Relaxed structures from a DFT study of Hf(NMe2)4 adsorbed on bare Ti(0001)

They can include metastable forms and reference structures, such as a clean host or a free molecule. Learned potentials proposed many of the starting structures, and made any amorphous part.

A slab (C8H24HfN4Ti64, net moment 4.1 μB), relaxed in r2SCAN+rVV10 with the first 32 atoms held:
101
Lattice="11.7103 0 0 -5.8552 10.1414 0 0 0 31" pbc="T T F"
Ti 0 1.69 5
Ti 2.928 1.69 5
Ti 5.855 1.69 5
Ti 8.783 1.69 5
Ti -1.464 4.226 5
Ti 1.464 4.226 5
Ti 4.391 4.226 5
Ti 7.319 4.226 5
Ti -2.928 6.761 5
Ti 0 6.761 5
Ti 2.928 6.761 5
Ti 5.855 6.761 5
Ti -4.391 9.296 5
Ti -1.464 9.296 5
Ti 1.464 9.296 5
Ti 4.391 9.296 5
Ti 1.464 0.845 7.313
Ti 4.391 0.845 7.313
Ti 7.319 0.845 7.313
Ti 10.246 0.845 7.313
Ti 0 3.381 7.313
Ti 2.928 3.381 7.313
Ti 5.855 3.381 7.313
Ti 8.783 3.381 7.313
Ti -1.464 5.916 7.313
Ti 1.464 5.916 7.313
Ti 4.391 5.916 7.313
Ti 7.319 5.916 7.313
Ti -2.928 8.451 7.313
Ti 0 8.451 7.313
Ti 2.928 8.451 7.313
Ti 5.855 8.451 7.313
Ti 4.52 9.318 9.65
Ti 0.023 1.763 9.734
Ti -1.47 4.178 9.738
Ti 4.463 4.193 9.743
Ti 2.892 6.632 9.666
Ti -2.9 6.765 9.737
Ti -1.531 9.267 9.735
Ti 1.385 9.385 9.666
Ti 8.722 1.602 9.794
Ti 2.939 1.691 9.767
Ti 5.929 1.651 9.825
Ti 1.451 4.306 9.825
Ti 7.314 4.254 9.751
Ti 0.104 6.749 9.808
Ti 5.805 6.855 9.794
Ti -4.452 9.251 9.826
Ti 2.947 8.449 11.593
Ti 1.44 0.843 11.928
Ti 4.418 0.817 11.936
Ti 10.273 0.782 11.851
Ti 8.762 3.327 11.919
Ti 2.935 3.426 11.923
Ti -1.445 5.892 11.886
Ti 4.329 5.942 11.881
Ti 7.28 5.96 11.918
Ti 0.037 8.514 11.869
Ti 5.906 3.331 11.968
Ti 0.01 3.449 11.968
Ti -2.979 8.425 11.964
Ti 5.649 8.433 12.439
Ti 7.457 0.649 12.456
Ti 1.562 6.144 12.479
H 0.035 6.409 13.992
N 7.61 0.173 14.538
N 2.108 6.419 14.52
Hf 3.012 8.457 14.47
H 3.891 5.293 14.55
N 5.246 8.58 14.551
H 11.203 0.566 14.691
H 0.005 9.125 14.705
H -4.791 9.898 14.661
H 9.157 1.599 14.867
H 7.524 2.267 14.925
C 0.705 6.306 14.905
H 5.529 6.503 14.895
H 2.466 4.385 15.028
C 5.886 9.819 15.035
H 5.608 0.688 15.064
C 2.952 5.366 15.109
C 8.133 1.39 15.189
H 6.955 7.487 15.2
C 0.465 10 15.176
C 5.861 7.462 15.294
H 0.47 5.336 15.35
H 0.35 7.104 15.563
H 5.941 9.836 16.13
H 3.195 5.556 16.159
H 0.603 9.795 16.247
H 8.112 1.294 16.28
H 5.598 7.511 16.359
N 2.897 8.335 16.57
H 9.846 0.005 16.663
H 1.733 6.641 17.079
C 3.553 9.393 17.315
C 2.257 7.473 17.538
H 4.361 9.003 17.957
H 2.849 9.916 17.983
H 1.522 8.029 18.145
H 2.987 7.052 18.25

A slab (C8H24HfN4Ti64, net moment 6.4 μB), relaxed in r2SCAN+rVV10 with the first 32 atoms held:
101
Lattice="11.7103 0 0 -5.8552 10.1414 0 0 0 31" pbc="T T F"
Ti 0 1.69 5
Ti 2.928 1.69 5
Ti 5.855 1.69 5
Ti 8.783 1.69 5
Ti -1.464 4.226 5
Ti 1.464 4.226 5
Ti 4.391 4.226 5
Ti 7.319 4.226 5
Ti -2.928 6.761 5
Ti 0 6.761 5
Ti 2.928 6.761 5
Ti 5.855 6.761 5
Ti -4.391 9.296 5
Ti -1.464 9.296 5
Ti 1.464 9.296 5
Ti 4.391 9.296 5
Ti 1.464 0.845 7.313
Ti 4.391 0.845 7.313
Ti 7.319 0.845 7.313
Ti 10.246 0.845 7.313
Ti 0 3.381 7.313
Ti 2.928 3.381 7.313
Ti 5.855 3.381 7.313
Ti 8.783 3.381 7.313
Ti -1.464 5.916 7.313
Ti 1.464 5.916 7.313
Ti 4.391 5.916 7.313
Ti 7.319 5.916 7.313
Ti -2.928 8.451 7.313
Ti 0 8.451 7.313
Ti 2.928 8.451 7.313
Ti 5.855 8.451 7.313
Ti 4.256 9.341 9.62
Ti 8.773 1.726 9.736
Ti -1.456 4.142 9.7
Ti 1.446 4.213 9.695
Ti 5.869 6.608 9.687
Ti 0.017 6.769 9.65
Ti 3.06 6.828 9.749
Ti -4.215 9.381 9.671
Ti 0.049 1.542 9.797
Ti 2.889 1.716 9.816
Ti 5.848 1.682 9.787
Ti 4.321 4.321 9.791
Ti 7.393 4.309 9.769
Ti -3.041 6.831 9.786
Ti -1.451 9.218 9.785
Ti 1.532 9.212 9.825
Ti 5.879 8.536 11.505
Ti -1.428 5.873 11.764
Ti 1.537 5.949 11.801
Ti 10.208 0.737 11.898
Ti 4.359 0.802 11.943
Ti 7.357 0.819 11.95
Ti 0.029 3.323 11.881
Ti 2.9 3.436 11.948
Ti 8.786 3.414 11.932
Ti 5.852 3.491 11.884
Ti 0.032 8.372 11.91
Ti 7.268 6.1 12.192
Ti -3.07 8.395 12.155
Ti 4.458 6.171 12.296
Ti 3.149 8.376 12.306
Ti 1.382 0.713 12.37
H 7.131 5.179 14
N -3.787 7.214 14.106
H -2.197 8.679 14.086
N 4.031 7.443 14.235
H 4.81 5.433 14.296
Hf 6.073 8.498 14.262
H 2.681 9.107 14.311
N 0.792 0.548 14.44
H 10.464 1.187 14.405
H -0.063 2.496 14.616
H 1.94 7.497 14.62
C 7.726 5.872 14.667
H -1.754 7.088 14.729
C -2.576 7.812 14.684
H -3.03 5.365 14.847
C 2.843 8.105 14.784
H 2.847 0.337 14.941
C -0.285 1.448 14.873
H 3.141 5.626 14.898
C 4.121 6.116 14.856
C 1.951 0.842 15.304
H 2.167 1.918 15.304
H 7.133 5.882 15.585
H -2.753 8.233 15.679
H 4.556 6.174 15.862
H 2.927 8.319 15.852
H -0.43 1.411 15.963
H 4.592 9.53 16.171
H 1.764 0.523 16.34
N 6.257 8.236 16.343
C 5.203 9.028 16.935
H -3.819 7.087 17.025
C 7.074 7.698 17.402
H 4.509 8.424 17.546
H 5.594 9.826 17.587
H -4.19 8.496 18.02
H 6.485 7.066 18.089

A slab (C8H24HfN4Ti64, net moment 6.6 μB), relaxed in r2SCAN+rVV10 with the first 32 atoms held:
101
Lattice="11.7103 0 0 -5.8552 10.1414 0 0 0 31" pbc="T T F"
Ti 0 1.69 5
Ti 2.928 1.69 5
Ti 5.855 1.69 5
Ti 8.783 1.69 5
Ti -1.464 4.226 5
Ti 1.464 4.226 5
Ti 4.391 4.226 5
Ti 7.319 4.226 5
Ti -2.928 6.761 5
Ti 0 6.761 5
Ti 2.928 6.761 5
Ti 5.855 6.761 5
Ti -4.391 9.296 5
Ti -1.464 9.296 5
Ti 1.464 9.296 5
Ti 4.391 9.296 5
Ti 1.464 0.845 7.313
Ti 4.391 0.845 7.313
Ti 7.319 0.845 7.313
Ti 10.246 0.845 7.313
Ti 0 3.381 7.313
Ti 2.928 3.381 7.313
Ti 5.855 3.381 7.313
Ti 8.783 3.381 7.313
Ti -1.464 5.916 7.313
Ti 1.464 5.916 7.313
Ti 4.391 5.916 7.313
Ti 7.319 5.916 7.313
Ti -2.928 8.451 7.313
Ti 0 8.451 7.313
Ti 2.928 8.451 7.313
Ti 5.855 8.451 7.313
Ti -1.411 4.09 9.615
Ti -3.07 6.825 9.617
Ti 2.923 1.628 9.688
Ti 8.75 1.682 9.742
Ti 4.463 4.198 9.725
Ti 2.928 6.666 9.742
Ti 0.154 6.845 9.686
Ti -4.41 9.366 9.744
Ti 0.058 1.788 9.823
Ti 5.896 1.764 9.769
Ti 1.377 4.301 9.794
Ti 7.404 4.315 9.793
Ti 5.895 6.74 9.825
Ti -1.426 9.175 9.804
Ti 1.375 9.298 9.795
Ti 4.385 9.293 9.769
Ti -1.493 5.957 11.475
Ti 2.964 3.35 11.79
Ti 7.317 0.8 11.937
Ti 1.503 0.891 11.95
Ti 4.432 0.866 11.86
Ti 10.257 0.902 11.92
Ti 8.903 3.474 11.94
Ti 4.373 5.87 11.918
Ti -2.974 8.355 11.897
Ti 2.878 8.377 11.871
Ti 5.875 8.464 11.956
Ti 6.021 3.518 12.07
Ti -0.017 3.572 12.214
Ti 1.321 5.89 12.173
Ti 7.472 5.857 12.402
Ti -0.183 8.332 12.43
H 5.688 5.157 13.054
C 7.764 4.088 13.846
H 8.62 3.372 14.012
N 0.456 4.716 14.11
H 1.078 8.809 14.087
H -0.282 2.702 14.203
Hf -1.456 5.948 14.242
H 1.75 6.431 14.244
N 8.07 5.427 14.342
H 6.915 3.641 14.393
N -0.926 8.11 14.429
H -3.017 8.409 14.525
H 1.43 2.913 14.694
C 0.438 3.383 14.722
H 2.468 4.891 14.777
C 1.534 5.466 14.761
H -2.067 9.864 14.829
C 0.321 8.68 14.923
C -2.098 8.781 15.007
H 6.163 5.777 15.204
H 0.173 9.686 15.324
C 7.224 5.871 15.459
H 7.424 6.92 15.679
H 0.847 8.068 15.661
H 0.085 3.419 15.756
H 1.258 5.744 15.787
H 9.437 3.858 16.112
H -2.193 8.598 16.084
N -1.396 5.774 16.339
H 7.418 5.285 16.361
C -1.881 4.524 16.89
H -0.553 7.562 17.06
H -1.091 3.972 17.426
C -0.916 6.6 17.418
H -2.691 4.683 17.62
H -0.091 6.121 17.974
H -1.709 6.803 18.158

A slab (C8H24HfN4Ti64, net moment 7.4 μB), relaxed in r2SCAN+rVV10 with the first 32 atoms held:
101
Lattice="11.7103 0 0 -5.8552 10.1414 0 0 0 31" pbc="T T F"
Ti 0 1.69 5
Ti 2.928 1.69 5
Ti 5.855 1.69 5
Ti 8.783 1.69 5
Ti -1.464 4.226 5
Ti 1.464 4.226 5
Ti 4.391 4.226 5
Ti 7.319 4.226 5
Ti -2.928 6.761 5
Ti 0 6.761 5
Ti 2.928 6.761 5
Ti 5.855 6.761 5
Ti -4.391 9.296 5
Ti -1.464 9.296 5
Ti 1.464 9.296 5
Ti 4.391 9.296 5
Ti 1.464 0.845 7.313
Ti 4.391 0.845 7.313
Ti 7.319 0.845 7.313
Ti 10.246 0.845 7.313
Ti 0 3.381 7.313
Ti 2.928 3.381 7.313
Ti 5.855 3.381 7.313
Ti 8.783 3.381 7.313
Ti -1.464 5.916 7.313
Ti 1.464 5.916 7.313
Ti 4.391 5.916 7.313
Ti 7.319 5.916 7.313
Ti -2.928 8.451 7.313
Ti 0 8.451 7.313
Ti 2.928 8.451 7.313
Ti 5.855 8.451 7.313
Ti 0.001 1.703 9.72
Ti 8.718 1.745 9.747
Ti 4.347 4.209 9.737
Ti 7.355 4.292 9.726
Ti 5.867 6.702 9.704
Ti 0.031 6.789 9.728
Ti 2.956 6.785 9.722
Ti -4.35 9.307 9.718
Ti 4.342 9.299 9.744
Ti 5.883 1.618 9.782
Ti 2.957 1.681 9.755
Ti -1.383 4.221 9.779
Ti 1.47 4.161 9.76
Ti -2.943 6.812 9.81
Ti -1.488 9.288 9.757
Ti 1.531 9.342 9.802
Ti 5.86 8.431 11.807
Ti 10.186 0.889 11.945
Ti 5.866 3.37 11.873
Ti 8.805 3.47 11.911
Ti 1.488 5.879 11.875
Ti 4.395 5.898 11.903
Ti -1.435 5.961 11.933
Ti 0.001 8.502 11.9
Ti 4.384 0.859 12.022
Ti 2.949 3.337 12.023
Ti 7.314 5.95 11.975
Ti 2.911 8.319 12.029
Ti 1.409 0.831 12.07
Ti 7.383 0.845 12.067
Ti 0.042 3.325 12.111
Ti -2.944 8.555 12.054
H 5.689 10.056 12.912
H -1.463 2.535 13.045
H 4.481 2.572 12.99
C 1.556 2.456 13.5
C 2.8 0.293 13.812
N 9.214 0.442 13.92
H 2.266 3.167 14.01
H 4.04 8.561 13.971
H 3.728 0.817 14.135
N 1.636 1.117 14.069
H 2.238 8.77 14.16
C 3.241 9.2 14.398
H -3.119 9.511 14.404
H 7.183 0.931 14.454
H 8.327 2.289 14.487
C 8.235 1.222 14.691
Hf -0.365 1.396 14.658
H 6.501 8.68 14.928
H 9.194 4.007 15.177
H -1.152 5.087 15.445
H 3.356 9.12 15.483
H 8.348 1.051 15.771
N -0.747 3.045 15.788
C -1.645 4.172 15.813
C 6.183 8.826 15.967
H 0.969 4.212 16.242
H 5.484 8.007 16.204
N 5.575 10.125 16.156
H 1.146 2.473 16.544
C 0.439 3.313 16.589
H -4.644 8.688 16.61
H -2.002 4.378 16.833
C 10.973 0.141 17.519
H 0.183 3.452 17.649
H 10.534 1.13 17.665
H 4.357 9.528 17.783
H 0.085 0.019 18.241

A slab (Ti64, net moment 4.7 μB), relaxed in r2SCAN+rVV10 with the first 32 atoms held:
64
Lattice="11.7103 0 0 -5.8552 10.1414 0 0 0 24" pbc="T T F"
Ti 0 1.69 5
Ti 2.928 1.69 5
Ti 5.855 1.69 5
Ti 8.783 1.69 5
Ti -1.464 4.226 5
Ti 1.464 4.226 5
Ti 4.391 4.226 5
Ti 7.319 4.226 5
Ti -2.928 6.761 5
Ti 0 6.761 5
Ti 2.928 6.761 5
Ti 5.855 6.761 5
Ti -4.391 9.296 5
Ti -1.464 9.296 5
Ti 1.464 9.296 5
Ti 4.391 9.296 5
Ti 1.464 0.845 7.313
Ti 4.391 0.845 7.313
Ti 7.319 0.845 7.313
Ti 10.246 0.845 7.313
Ti 0 3.381 7.313
Ti 2.928 3.381 7.313
Ti 5.855 3.381 7.313
Ti 8.783 3.381 7.313
Ti -1.464 5.916 7.313
Ti 1.464 5.916 7.313
Ti 4.391 5.916 7.313
Ti 7.319 5.916 7.313
Ti -2.928 8.451 7.313
Ti 0 8.451 7.313
Ti 2.928 8.451 7.313
Ti 5.855 8.451 7.313
Ti 2.935 6.695 9.734
Ti 1.417 9.326 9.733
Ti 4.454 9.324 9.733
Ti 8.786 1.645 9.764
Ti -0.011 1.705 9.776
Ti 2.932 1.689 9.785
Ti 5.874 1.701 9.776
Ti -1.448 4.218 9.762
Ti 1.447 4.23 9.775
Ti 4.415 4.231 9.777
Ti 7.318 4.22 9.762
Ti -2.921 6.767 9.762
Ti 0.043 6.784 9.764
Ti 5.823 6.78 9.765
Ti -4.382 9.276 9.776
Ti -1.462 9.277 9.777
Ti 2.934 8.449 11.789
Ti 8.789 3.359 11.938
Ti -1.439 5.924 11.938
Ti 7.308 5.925 11.938
Ti 1.44 0.831 11.959
Ti 4.418 0.833 11.96
Ti 10.233 0.849 11.986
Ti 7.338 0.85 11.986
Ti 0.019 3.371 11.982
Ti 2.93 3.413 11.958
Ti 5.847 3.373 11.979
Ti 1.456 5.928 11.986
Ti 4.412 5.929 11.989
Ti 0.007 8.435 11.986
Ti 5.857 8.433 11.987
Ti -2.922 8.466 11.98

The free adsorbate (C8H24HfN4), relaxed in r2SCAN+rVV10:
37
C8H24HfN4
Hf 0.002 -0.013 -0.016
C -1.439 2.759 0.17
N -1.11 1.586 -0.609
C -1.749 1.607 -1.91
H -0.959 2.718 1.15
H -1.111 3.682 -0.33
H -2.524 2.849 0.334
H -2.845 1.663 -1.827
H -1.506 0.702 -2.475
H -1.424 2.47 -2.509
C -0.604 -0.969 2.925
N 0.08 -0.073 2.02
C 0.952 0.844 2.725
H -1.234 -0.421 3.641
H -1.246 -1.659 2.373
H 0.104 -1.572 3.514
H 1.484 1.493 2.022
H 1.711 0.312 3.319
H 0.393 1.492 3.417
C -2.234 -1.901 -0.508
N -0.816 -1.724 -0.748
C -0.251 -2.805 -1.521
H -2.643 -1.054 0.056
H -2.444 -2.812 0.072
H -2.804 -1.969 -1.447
H -0.737 -2.899 -2.504
H 0.814 -2.636 -1.69
H -0.365 -3.773 -1.011
C 2.448 1.172 -1.663
N 1.884 0.209 -0.747
C 2.884 -0.705 -0.23
H 2.909 0.683 -2.534
H 1.673 1.849 -2.026
H 3.232 1.78 -1.184
H 2.437 -1.412 0.479
H 3.353 -1.296 -1.031
H 3.689 -0.176 0.302

A slab (C8H24HfN4Ti64, net moment 9.9 μB), relaxed in rev-vdW-DF2 with the first 32 atoms held:
101
Lattice="11.6682 0 0 -5.8341 10.1049 0 0 0 30.8884" pbc="T T F"
Ti 0 1.684 4.982
Ti 2.917 1.684 4.982
Ti 5.834 1.684 4.982
Ti 8.751 1.684 4.982
Ti -1.459 4.211 4.982
Ti 1.459 4.211 4.982
Ti 4.375 4.211 4.982
Ti 7.293 4.211 4.982
Ti -2.917 6.737 4.982
Ti 0 6.737 4.982
Ti 2.917 6.737 4.982
Ti 5.834 6.737 4.982
Ti -4.375 9.262 4.982
Ti -1.459 9.262 4.982
Ti 1.459 9.262 4.982
Ti 4.375 9.262 4.982
Ti 1.459 0.842 7.287
Ti 4.375 0.842 7.287
Ti 7.293 0.842 7.287
Ti 10.209 0.842 7.287
Ti 0 3.369 7.287
Ti 2.918 3.369 7.287
Ti 5.834 3.369 7.287
Ti 8.751 3.369 7.287
Ti -1.459 5.895 7.287
Ti 1.459 5.895 7.287
Ti 4.375 5.895 7.287
Ti 7.293 5.895 7.287
Ti -2.917 8.421 7.287
Ti 0 8.421 7.287
Ti 2.918 8.421 7.287
Ti 5.834 8.421 7.287
Ti 0.006 1.762 9.631
Ti 2.862 6.608 9.601
Ti -1.551 9.254 9.637
Ti 4.505 9.275 9.587
Ti 1.377 9.367 9.608
Ti 8.688 1.596 9.707
Ti 2.915 1.703 9.714
Ti 5.916 1.672 9.731
Ti -1.467 4.174 9.652
Ti 4.45 4.162 9.652
Ti 7.272 4.249 9.667
Ti 1.435 4.291 9.737
Ti 0.088 6.725 9.729
Ti -2.882 6.761 9.657
Ti 5.791 6.839 9.712
Ti -4.435 9.216 9.73
Ti 2.941 8.406 11.535
Ti 10.238 0.758 11.745
Ti 1.382 0.813 11.801
Ti 4.47 0.808 11.814
Ti 8.729 3.312 11.794
Ti 0.017 3.421 11.831
Ti 2.928 3.48 11.82
Ti -1.451 5.848 11.789
Ti 4.317 5.923 11.766
Ti 7.283 5.944 11.802
Ti -2.979 8.404 11.836
Ti 0.021 8.503 11.755
Ti 5.911 3.308 11.851
Ti 7.418 0.625 12.399
Ti 1.569 6.104 12.392
Ti 5.637 8.415 12.392
H -0.023 6.477 13.768
Hf 2.987 8.4 14.45
N 7.614 0.183 14.487
N 2.015 6.391 14.47
N 5.218 8.466 14.511
H 3.723 5.15 14.64
H -4.685 9.686 14.562
H 11.29 0.487 14.692
C 0.581 6.367 14.745
H -0.08 9.26 14.686
H 9.295 1.48 14.765
H 5.375 6.354 14.796
H 7.719 2.276 14.933
H 2.201 4.334 15.013
C 5.958 9.658 14.989
H 5.678 0.878 15.083
C 8.27 1.339 15.144
C 2.747 5.287 15.131
H 6.882 7.238 15.07
H 0.251 5.424 15.207
C 5.786 7.286 15.209
C 0.479 10.081 15.162
H 0.21 7.217 15.341
H 6.076 9.639 16.088
H 8.296 1.206 16.239
H 2.912 5.474 16.206
H 0.632 9.849 16.235
H 5.566 7.33 16.293
N 2.87 8.308 16.558
H 4.197 9.966 16.738
H 1.443 6.785 16.981
C 3.645 9.248 17.357
C 2.074 7.522 17.484
H 4.382 8.726 18.005
H 2.993 9.838 18.035
H 1.407 8.171 18.091
H 2.716 6.974 18.208

A slab (C8H24HfN4Ti64, net moment 3.1 μB), relaxed in vdW-DF2 with the first 32 atoms held:
101
Lattice="11.8977 0 0 -5.9488 10.3037 0 0 0 31.496" pbc="T T F"
Ti 0 1.717 5.08
Ti 2.975 1.717 5.08
Ti 5.949 1.717 5.08
Ti 8.924 1.717 5.08
Ti -1.487 4.294 5.08
Ti 1.487 4.294 5.08
Ti 4.461 4.294 5.08
Ti 7.436 4.294 5.08
Ti -2.975 6.869 5.08
Ti 0 6.869 5.08
Ti 2.975 6.869 5.08
Ti 5.949 6.869 5.08
Ti -4.461 9.445 5.08
Ti -1.487 9.445 5.08
Ti 1.487 9.445 5.08
Ti 4.461 9.445 5.08
Ti 1.487 0.859 7.43
Ti 4.461 0.859 7.43
Ti 7.436 0.859 7.43
Ti 10.41 0.859 7.43
Ti 0 3.435 7.43
Ti 2.975 3.435 7.43
Ti 5.949 3.435 7.43
Ti 8.924 3.435 7.43
Ti -1.487 6.011 7.43
Ti 1.487 6.011 7.43
Ti 4.461 6.011 7.43
Ti 7.436 6.011 7.43
Ti -2.975 8.586 7.43
Ti 0 8.586 7.43
Ti 2.975 8.586 7.43
Ti 5.949 8.586 7.43
Ti 0.006 1.796 9.832
Ti 4.525 4.237 9.833
Ti -1.497 4.264 9.842
Ti 7.406 4.323 9.847
Ti 2.916 6.763 9.792
Ti -2.938 6.88 9.848
Ti -1.572 9.421 9.834
Ti 4.583 9.458 9.787
Ti 1.411 9.551 9.797
Ti 8.859 1.631 9.909
Ti 2.97 1.723 9.9
Ti 6.022 1.699 9.913
Ti 1.477 4.373 9.919
Ti 0.098 6.852 9.902
Ti 5.912 6.969 9.901
Ti -4.522 9.397 9.917
Ti 2.988 8.588 11.803
Ti 1.405 0.817 12.038
Ti 4.555 0.81 12.044
Ti 10.445 0.776 11.993
Ti 8.9 3.402 12.014
Ti 2.984 3.531 12.045
Ti -1.441 5.993 12.021
Ti 4.394 6.02 11.981
Ti 7.427 6.054 12.026
Ti 0.046 8.642 11.984
Ti 6.018 3.365 12.072
Ti 0.023 3.508 12.059
Ti -3.053 8.558 12.069
Ti 7.54 0.64 12.666
Ti 1.633 6.241 12.665
Ti 5.727 8.56 12.664
N 7.762 0.266 14.829
Hf 3.004 8.607 14.834
N 5.303 8.551 14.829
N 1.85 6.624 14.85
H -0.135 7.434 14.88
H 3.539 5.315 15.008
H 11.581 0.355 15.123
H 9.455 1.578 15.063
H 7.892 2.4 15.096
H 5.348 6.419 15.08
H -0.053 9.562 15.149
H -4.787 9.693 15.091
H 1.988 4.516 15.257
H -0.057 5.713 15.256
H 5.833 0.992 15.447
C 8.422 1.49 15.407
C 0.449 6.675 15.403
H 6.881 7.212 15.422
C 6.066 9.704 15.427
C 2.552 5.436 15.455
C 5.793 7.31 15.523
C 6.458 0.098 15.558
H 8.408 1.462 16.501
H 2.671 5.528 16.538
H 0.428 6.904 16.473
H 6.074 9.642 16.519
H 5.541 7.342 16.592
H 0.687 10.226 16.627
H 10.08 0.172 17.022
N 3.022 8.643 16.99
H 1.942 6.916 17.631
C 3.693 9.751 17.702
C 2.47 7.768 18.037
H 4.5 9.376 18.352
H 2.987 10.292 18.352
H 3.268 7.383 18.694
H 1.766 8.318 18.683

A slab (C8H24HfN4Ti64, net moment 9.7 μB), relaxed in rev-vdW-DF2 with the first 32 atoms held:
101
Lattice="11.6682 0 0 -5.8341 10.1049 0 0 0 30.8884" pbc="T T F"
Ti 0 1.684 4.982
Ti 2.917 1.684 4.982
Ti 5.834 1.684 4.982
Ti 8.751 1.684 4.982
Ti -1.459 4.211 4.982
Ti 1.459 4.211 4.982
Ti 4.375 4.211 4.982
Ti 7.293 4.211 4.982
Ti -2.917 6.737 4.982
Ti 0 6.737 4.982
Ti 2.917 6.737 4.982
Ti 5.834 6.737 4.982
Ti -4.375 9.262 4.982
Ti -1.459 9.262 4.982
Ti 1.459 9.262 4.982
Ti 4.375 9.262 4.982
Ti 1.459 0.842 7.287
Ti 4.375 0.842 7.287
Ti 7.293 0.842 7.287
Ti 10.209 0.842 7.287
Ti 0 3.369 7.287
Ti 2.918 3.369 7.287
Ti 5.834 3.369 7.287
Ti 8.751 3.369 7.287
Ti -1.459 5.895 7.287
Ti 1.459 5.895 7.287
Ti 4.375 5.895 7.287
Ti 7.293 5.895 7.287
Ti -2.917 8.421 7.287
Ti 0 8.421 7.287
Ti 2.918 8.421 7.287
Ti 5.834 8.421 7.287
Ti 7.34 4.309 9.614
Ti 0.012 6.747 9.649
Ti 5.849 6.662 9.59
Ti 2.919 6.781 9.648
Ti -4.333 9.283 9.645
Ti 5.843 1.604 9.676
Ti -0.013 1.692 9.653
Ti 2.94 1.694 9.704
Ti 8.658 1.762 9.68
Ti -1.397 4.197 9.693
Ti 1.452 4.164 9.666
Ti 4.319 4.215 9.651
Ti -2.96 6.805 9.691
Ti -1.505 9.259 9.684
Ti 1.512 9.313 9.727
Ti 4.282 9.281 9.692
Ti 5.864 3.326 11.732
Ti 5.803 8.399 11.692
Ti 8.748 3.478 11.813
Ti 1.472 5.875 11.805
Ti 4.388 5.929 11.792
Ti -1.469 5.962 11.805
Ti -0.001 8.429 11.814
Ti 4.396 0.839 11.935
Ti 10.126 0.912 11.896
Ti 2.945 3.352 11.939
Ti 7.286 5.937 11.857
Ti 1.39 0.797 12.009
Ti 7.331 0.843 11.976
Ti 0.053 3.305 12.001
Ti 2.888 8.24 12.02
Ti -2.934 8.493 11.957
H 5.657 9.998 12.839
H 4.488 2.563 12.888
H -1.461 2.576 12.983
C 1.579 2.456 13.402
C 2.805 0.286 13.736
N 9.159 0.479 13.849
H 2.306 3.176 13.901
H 3.997 8.538 13.867
H 3.753 0.813 14.032
N 1.65 1.127 13.998
H 2.157 8.765 13.996
H 7.117 1.027 14.331
C 3.174 9.187 14.277
H -3.088 9.463 14.335
H 8.318 2.347 14.453
C 8.181 1.27 14.617
Hf -0.356 1.409 14.601
H 6.437 8.608 14.827
H 9.215 4.03 15.164
H -1.076 5.117 15.415
H 3.237 9.069 15.372
H 8.249 1.053 15.702
N -0.666 3.064 15.757
C -1.568 4.196 15.794
C 6.137 8.759 15.878
H 5.43 7.941 16.133
N 5.543 10.069 16.081
H 1.069 4.228 16.194
H 1.237 2.475 16.501
H -4.63 8.614 16.511
C 0.532 3.326 16.55
H -1.913 4.402 16.827
C 10.94 0.125 17.456
H 10.51 1.125 17.613
H 0.282 3.474 17.619
H 4.336 9.477 17.73
H -5.723 10.095 18.17

A slab (C8H24HfN4Ti64, net moment 3.2 μB), relaxed in vdW-DF2 with the first 32 atoms held:
101
Lattice="11.8977 0 0 -5.9488 10.3037 0 0 0 31.496" pbc="T T F"
Ti 0 1.717 5.08
Ti 2.975 1.717 5.08
Ti 5.949 1.717 5.08
Ti 8.924 1.717 5.08
Ti -1.487 4.294 5.08
Ti 1.487 4.294 5.08
Ti 4.461 4.294 5.08
Ti 7.436 4.294 5.08
Ti -2.975 6.869 5.08
Ti 0 6.869 5.08
Ti 2.975 6.869 5.08
Ti 5.949 6.869 5.08
Ti -4.461 9.445 5.08
Ti -1.487 9.445 5.08
Ti 1.487 9.445 5.08
Ti 4.461 9.445 5.08
Ti 1.487 0.859 7.43
Ti 4.461 0.859 7.43
Ti 7.436 0.859 7.43
Ti 10.41 0.859 7.43
Ti 0 3.435 7.43
Ti 2.975 3.435 7.43
Ti 5.949 3.435 7.43
Ti 8.924 3.435 7.43
Ti -1.487 6.011 7.43
Ti 1.487 6.011 7.43
Ti 4.461 6.011 7.43
Ti 7.436 6.011 7.43
Ti -2.975 8.586 7.43
Ti 0 8.586 7.43
Ti 2.975 8.586 7.43
Ti 5.949 8.586 7.43
Ti 5.898 1.764 9.842
Ti 4.475 4.319 9.836
Ti 7.479 4.276 9.829
Ti 5.948 6.792 9.785
Ti 0.019 6.923 9.838
Ti 3.069 6.856 9.842
Ti 1.433 9.416 9.799
Ti -4.394 9.472 9.848
Ti -0.044 1.701 9.903
Ti 2.929 1.71 9.915
Ti 9.004 1.761 9.924
Ti 1.463 4.274 9.85
Ti -1.46 4.35 9.882
Ti -3.001 6.943 9.873
Ti -1.481 9.443 9.88
Ti 4.409 9.571 9.919
Ti 5.92 8.542 11.92
Ti 7.42 0.818 11.954
Ti 5.973 3.442 12.049
Ti 1.5 6.026 12.002
Ti 7.455 6.016 12.039
Ti -1.46 6.094 12.04
Ti 2.883 8.572 12.006
Ti 4.451 0.868 12.145
Ti 3.023 3.454 12.101
Ti 8.975 3.479 12.089
Ti 4.504 6.024 12.079
Ti -0.015 8.6 12.118
Ti 0.044 3.363 12.224
Ti -2.971 8.677 12.166
Ti 1.341 0.804 12.329
Ti 10.279 0.826 12.602
H 4.543 2.621 13.09
H 5.892 10.026 13.086
H -1.46 2.728 13.319
C 1.656 2.606 13.655
C 2.856 0.403 14.095
H 2.466 3.265 14.078
N 1.698 1.273 14.306
H 3.804 0.913 14.352
H -3.17 9.813 14.719
N 10.077 0.671 14.856
H 8.588 2.207 15.029
H 3.493 8.939 15.109
H 5.247 9.163 15.118
H 7.964 0.57 15.225
Hf -0.07 2.031 15.296
C 8.816 1.227 15.447
H -1.776 5.555 15.4
C 4.303 9.603 15.439
H 0.733 5.751 15.523
N -0.417 3.991 15.914
H 9.357 4.028 15.856
H 1.662 4.371 16.139
C -1.699 4.688 16.076
C 0.705 4.895 16.216
H -4.666 9.762 16.406
H 8.897 1.314 16.541
H 4.288 9.643 16.536
H -1.822 5.059 17.105
N 0.489 1.279 17.168
H 0.625 5.294 17.238
C 1.197 -0.001 17.35
H 2.213 0.154 17.744
H -5.283 9.651 18.059
H -0.181 2.907 18.345
C 0.339 1.958 18.468
H 1.317 2.155 18.932
H -0.235 1.339 19.174
